Relaxed structures from a DFT study of the aqueous cleavage of the Si-O bond of Si(CH(CH3)2)(OH)2-OSiH3 (a cluster model of a low-k film or a silane's monolayer) by F⁻; 3 further explicit waters

They can include metastable forms and fragments. Learned potentials proposed many of the starting structures.

The reactants' complex (3 C, 1 F, 18 H, 6 O and 2 Si atoms, charge -1, singlet), relaxed in B3LYP-D4 in a continuum of water:
30
pbc="F F F"
C -0.016 2.868 1.97
C -1.117 1.906 1.487
C -2.037 2.586 0.456
Si -0.413 0.309 0.838
O -1.647 -0.665 0.353
O 0.507 -0.404 1.988
O 0.562 0.613 -0.463
Si 0.689 0.826 -2.081
F 1.304 -2.745 1.4
O 0.52 -3.122 -2.459
O -0.861 -3.218 -0.013
O 2.597 -2.424 -0.82
H -0.458 3.787 2.391
H 0.618 2.414 2.748
H 0.641 3.171 1.138
H -1.734 1.624 2.361
H -2.864 1.93 0.141
H -2.48 3.506 0.874
H -1.478 2.876 -0.45
H -1.426 -1.622 0.182
H 0.855 -1.331 1.794
H 2.075 0.499 -2.493
H -0.257 -0.061 -2.805
H 0.396 2.236 -2.441
H 0.223 -2.363 -2.983
H 1.311 -2.799 -1.957
H -0.053 -3.137 0.561
H -0.493 -3.238 -0.926
H 2.139 -2.518 0.065
H 2.899 -1.504 -0.856

The products' complex (3 C, 1 F, 18 H, 6 O and 2 Si atoms, charge -1, singlet), relaxed in B3LYP-D4 in a continuum of water:
30
pbc="F F F"
C 2.342 -2.813 0.194
C 1.695 -1.624 0.928
C 2.414 -0.301 0.605
Si -0.138 -1.518 0.633
O -0.885 -0.289 1.384
O -0.453 -1.554 -0.974
O -0.806 1.986 0.243
Si -0.199 3.287 0.98
F -0.809 -2.851 1.296
O 0.229 1.102 -2.081
O -3.195 1.624 -0.758
O -2.917 -0.886 -1.735
H 3.41 -2.897 0.457
H 1.859 -3.771 0.448
H 2.279 -2.686 -0.899
H 1.787 -1.802 2.016
H 2.356 -0.065 -0.47
H 1.983 0.549 1.156
H 3.482 -0.368 0.872
H -0.842 0.642 0.947
H -1.388 -1.349 -1.265
H 0.974 3.859 0.249
H 0.275 2.985 2.366
H -1.196 4.394 1.105
H -0.13 1.488 -1.236
H 0.153 0.144 -1.925
H -2.286 1.835 -0.376
H -3.333 2.273 -1.464
H -3.06 0.035 -1.385
H -3.599 -1.428 -1.311

An intermediate (3 C, 1 F, 18 H, 6 O and 2 Si atoms, charge -1, singlet), relaxed in B3LYP-D4 in a continuum of water:
30
pbc="F F F"
C -2.765 0.033 0.656
C -1.644 1.087 0.589
C -1.551 1.865 1.908
Si -0.026 0.302 -0.008
O 1.24 1.323 -0.507
O 0.05 -1.38 -0.278
O 0.743 0.076 1.552
Si 0.757 -1.081 2.69
F -0.614 0.434 -1.726
O 2.729 -2.105 -0.791
O 2.852 0.177 -2.477
O 0.551 -0.561 -3.911
H -2.907 -0.485 -0.306
H -3.73 0.495 0.93
H -2.545 -0.736 1.415
H -1.92 1.809 -0.199
H -2.496 2.397 2.117
H -0.744 2.615 1.891
H -1.359 1.196 2.762
H 1.857 1.474 0.224
H -0.357 -1.646 -1.115
H 1.722 -2.173 2.38
H -0.577 -1.709 2.894
H 1.172 -0.476 3.985
H 1.798 -1.944 -0.524
H 2.903 -1.366 -1.414
H 2.326 0.664 -1.801
H 2.167 -0.098 -3.126
H 0.058 -0.181 -3.145
H 0.311 -0.005 -4.667

A reactant or product on its own (3 C, 12 H, 3 O and 2 Si atoms, singlet), relaxed in B3LYP-D4 in a continuum of water:
20
pbc="F F F"
C 0.489 1.244 1.41
C -0.796 0.707 0.752
C -1.245 1.603 -0.417
Si -0.623 -1.065 0.216
O -0.249 -1.964 1.542
O -2.016 -1.709 -0.389
O 0.529 -1.221 -0.938
Si 2.057 -0.969 -1.486
H 1.33 1.26 0.697
H 0.796 0.638 2.276
H 0.341 2.28 1.758
H -1.598 0.706 1.514
H -1.399 2.64 -0.074
H -2.189 1.257 -0.868
H -0.483 1.63 -1.214
H -0.163 -2.925 1.452
H -2.326 -1.414 -1.258
H 3.034 -1.17 -0.388
H 2.326 -1.938 -2.575
H 2.184 0.412 -2.01

A reactant or product on its own (3 C, 1 F, 9 H, 2 O and 1 Si atoms, singlet), relaxed in B3LYP-D4 in a continuum of water:
16
pbc="F F F"
C -0.542 1.218 1.052
C 0.189 0.653 -0.18
C -0.688 0.731 -1.445
Si 0.797 -1.071 0.114
O -0.367 -2.2 0.36
O 1.793 -1.115 1.407
F 1.641 -1.55 -1.191
H 0.096 1.216 1.95
H -0.857 2.259 0.865
H -1.449 0.635 1.281
H 1.098 1.258 -0.352
H -1.603 0.124 -1.337
H -0.155 0.38 -2.343
H -1.003 1.772 -1.627
H -1.051 -2.343 -0.312
H 2.102 -1.965 1.758
